Relaxed surfaces of LiGaS2 (Pna21)

Miller indices refer to the conventional cell with roughly a = 6.5 Å, b = 7.9 Å, c = 6.2 Å. A slab's termination, or an adsorbate's site, needn't be the most stable one. Unless it was free, the lattice is the bulk crystal's, which may come from another functional.

A (010) slab (8 Ga, 8 Li and 16 S atoms), relaxed in r2SCAN:
32
Lattice="6.2417 0 0 0 6.5293 0 0 0 28.0185" pbc="T T F"
S 5.598 5.989 6.859
S 2.259 3.637 7.175
Li 3.28 5.85 7.26
Ga 0.143 4.174 7.624
Li 6.206 0.533 8.93
Ga 3.088 2.785 9.099
S 5.39 2.776 9.056
S 2.414 0.596 9.174
S 2.379 3.871 10.979
Ga 3.123 6.036 11.047
Li 6.183 3.778 11.137
S 5.412 6.076 11.085
S 2.282 0.414 12.953
Ga 6.237 0.434 13.008
Li 3.083 2.688 13.009
S 5.509 2.598 13.145
S 5.509 5.863 14.873
Ga 6.237 3.699 15.01
Li 3.083 5.953 15.01
S 2.282 3.679 15.066
Li 6.183 0.514 16.882
S 5.412 2.812 16.933
S 2.379 0.606 17.04
Ga 3.123 2.771 16.972
S 2.414 3.861 18.844
Ga 3.088 6.049 18.919
S 5.39 6.041 18.963
Li 6.206 3.798 19.089
Ga 0.143 0.909 20.394
S 2.259 0.372 20.844
Li 3.28 2.585 20.759
S 5.598 2.725 21.16

A (010) slab (8 Ga, 8 Li and 16 S atoms), relaxed in r2SCAN:
32
Lattice="6.2417 0 0 0 6.5293 0 0 0 27.9729" pbc="T T F"
S 2.295 0.248 6.827
Li 3.174 2.394 7.243
S 5.586 2.667 7.179
Ga 0.361 0.715 7.566
S 5.483 5.926 8.998
Li 3.044 5.984 8.95
S 2.29 3.682 9.121
Ga 0 3.765 9.06
Ga 3.107 2.78 11.039
S 5.397 2.838 10.969
S 2.394 0.604 11.09
Li 6.191 0.558 11.069
S 2.381 3.873 12.906
Li 6.194 3.821 13.029
Ga 3.086 6.045 12.973
S 5.372 6.091 13.096
S 2.251 0.439 14.877
Li 3.073 2.709 14.944
Ga 6.207 0.484 15
S 5.501 2.656 15.067
Ga 6.228 3.749 16.933
S 5.515 5.925 16.883
Li 3.071 5.972 16.904
S 2.276 3.691 17.004
Ga 3.121 2.764 18.913
S 5.411 2.847 18.852
Li 6.164 0.545 19.023
S 2.362 0.604 18.975
Ga 3.482 5.814 20.406
Li 0.053 4.135 20.73
S 2.465 3.863 20.794
S 5.416 6.281 21.146

A (100) slab (8 Ga, 8 Li and 16 S atoms), relaxed in r2SCAN:
32
Lattice="6.2417 0 0 0 7.8736 0 0 0 25.087" pbc="T T F"
S 5.681 6.827 6.858
S 5.418 3.035 7.178
Li 3.385 6.917 7.169
Ga 3.329 3.023 7.775
S 2.27 4.919 8.036
Ga 6.142 5.064 8.036
Li 6.151 0.875 8.13
S 2.39 1.075 8.279
S 5.516 4.968 10.279
Li 3.079 4.931 10.373
Ga 3.095 0.932 10.483
S 5.374 0.877 10.477
Li 6.195 2.941 11.429
Ga 6.184 6.833 11.385
S 2.24 6.925 11.385
S 2.384 2.839 11.511
S 5.505 6.776 13.576
Ga 3.063 2.896 13.702
S 5.361 2.989 13.702
Li 3.074 6.878 13.658
S 2.254 4.813 14.61
Ga 6.216 4.869 14.604
Li 6.2 0.994 14.714
S 2.395 1.031 14.808
S 5.511 5.012 16.808
Li 3.03 4.812 16.957
S 5.391 0.982 17.051
Ga 3.021 1.127 17.051
Ga 0.208 6.96 17.312
Li 0.264 2.98 17.918
S 2.297 6.971 17.909
S 2.56 2.89 18.229

A (120) slab (16 Ga, 16 Li and 32 S atoms), relaxed in r2SCAN:
64
Lattice="6.2417 0 0 0 15.2487 0 0 0 25.5291" pbc="T T F"
S 2.322 15.057 6.78
S 2.465 3.88 6.917
S 2.328 11.235 7.118
S 2.509 7.551 7.183
Li 0.189 3.706 7.326
Li 0.149 7.468 7.323
Ga 0.431 15.117 7.689
Ga 0.266 11.345 7.798
Li 3.018 1.83 7.96
Ga 3.041 5.532 8.212
S 5.406 9.49 8.233
Li 3.051 13.308 8.203
S 5.501 1.641 8.348
Ga 3.059 9.403 8.294
S 5.486 13.246 8.259
S 5.381 5.611 8.395
S 2.262 1.592 10.433
S 2.272 5.507 10.397
Ga 6.224 1.722 10.541
Ga 0.007 5.464 10.475
S 2.364 9.476 10.476
Li 6.171 9.27 10.586
S 2.38 13.203 10.611
Li 6.188 13.216 10.676
Li 3.06 3.58 11.589
S 5.5 3.597 11.572
Li 3.059 7.392 11.587
S 5.477 7.262 11.697
Ga 3.078 11.3 11.652
Ga 3.077 15.13 11.674
S 5.366 15.191 11.675
S 5.37 11.244 11.759
S 2.249 11.122 13.77
S 2.356 15.104 13.832
Li 6.181 3.538 13.94
S 2.245 7.176 13.854
Ga 6.198 7.237 13.855
Ga 6.199 11.067 13.877
Li 6.18 14.975 13.942
S 2.379 3.521 13.957
Li 3.067 9.15 14.853
S 5.501 9.164 14.918
Li 3.05 13.096 14.943
Ga 3.103 5.396 14.988
S 5.392 1.61 15.132
Ga 3.127 1.654 15.054
S 5.383 5.526 15.096
S 5.485 12.89 15.053
S 2.261 1.507 17.135
S 2.38 5.476 17.181
Ga 6.18 12.963 17.235
Ga 6.162 1.585 17.318
S 2.365 9.12 17.27
Li 6.172 9.059 17.326
S 2.286 12.876 17.297
Li 6.139 5.288 17.569
Ga 3.387 11.021 17.731
Ga 3.552 7.25 17.84
Li 3.31 3.412 18.203
Li 3.27 14.898 18.206
S 5.63 14.815 18.346
S 5.449 11.132 18.411
S 5.586 3.238 18.612
S 5.443 7.309 18.749

A (110) slab (24 Ga, 24 Li and 48 S atoms), relaxed in r2SCAN with the first 40 atoms held:
96
Lattice="10.2287 0 0 0 12.4833 0 0 0 29.1381" pbc="T T F"
Li 0.753 0.011 12.056
Li 0.753 6.253 12.056
S 0.704 3.823 12.173
S 0.704 10.064 12.173
Ga 8.794 3.106 12.524
Ga 8.794 9.348 12.524
S 8.766 0.82 12.608
S 8.766 7.061 12.608
S 4.203 3.941 13.272
Ga 4.29 6.227 13.261
S 4.203 10.182 13.272
Ga 4.29 12.469 13.261
S 2.24 0.82 13.779
Ga 2.153 3.106 13.79
S 2.24 7.061 13.779
Ga 2.153 9.348 13.79
S 7.905 3.941 14.443
S 7.905 10.182 14.443
Ga 7.878 6.227 14.527
Ga 7.878 12.469 14.527
S 5.739 0.702 14.878
S 5.739 6.944 14.878
Li 5.69 3.132 14.995
Li 5.69 9.373 14.995
S 1.411 3.823 15.827
S 1.411 10.064 15.827
Li 1.288 0.011 15.854
Li 1.288 6.253 15.854
S 9.2 0.702 16.25
Li 9.323 3.132 16.223
S 9.2 6.944 16.25
Li 9.323 9.373 16.223
Li 4.921 0.011 17.082
Li 4.921 6.253 17.082
S 4.872 3.823 17.199
S 4.872 10.064 17.199
S 2.706 0.82 17.634
Ga 2.733 3.106 17.55
S 2.706 7.061 17.634
Ga 2.733 9.348 17.55
S 6.784 3.665 7.06
S 6.772 9.95 7.092
Li 6.616 12.319 7.248
S 4.425 0.767 7.475
S 4.519 6.967 7.465
Ga 4.992 2.859 7.975
Ga 4.966 9.032 7.957
S 0.072 3.887 8.137
S 0.082 10.09 8.11
S 8.222 6.984 8.542
S 8.286 0.781 8.667
Ga 8.235 3.138 8.715
Ga 8.269 9.264 8.725
Ga 10.148 5.983 8.786
Ga 10.177 12.152 8.816
S 3.665 3.882 9.407
Ga 3.779 6.185 9.435
S 3.675 10.11 9.406
Ga 3.757 12.394 9.476
S 1.597 0.678 9.848
S 1.6 6.915 9.85
Li 1.431 3.102 10.003
Li 1.448 9.312 10.012
S 7.489 3.816 10.741
S 7.508 10.04 10.718
Li 7.347 6.279 10.806
Li 7.345 0.004 10.876
S 5.033 0.692 11.155
S 5.028 6.929 11.163
Li 5.156 3.141 11.28
Li 5.169 9.361 11.288
S 8.325 10.169 18.222
S 8.365 3.957 18.304
Ga 8.433 6.266 18.272
Ga 8.475 12.445 18.385
S 6.404 0.814 18.794
S 6.389 7.048 18.79
Ga 6.276 3.105 18.916
Ga 6.261 9.403 18.967
S 1.93 3.97 19.473
S 1.854 10.184 19.451
Li 10.082 2.899 19.613
Ga 1.912 0.039 19.689
Ga 1.839 6.304 19.676
Li 9.876 9.305 19.854
S 9.915 0.615 19.97
S 9.797 6.846 19.971
Li 4.924 6.076 20.574
Li 5.196 12.221 20.74
Li 7.835 5.187 20.754
S 5.847 3.89 20.94
S 5.74 9.942 20.988
Li 3.577 2.96 21.098
Li 3.492 9.19 21.059
S 3.125 0.674 21.379
S 2.94 6.912 21.439
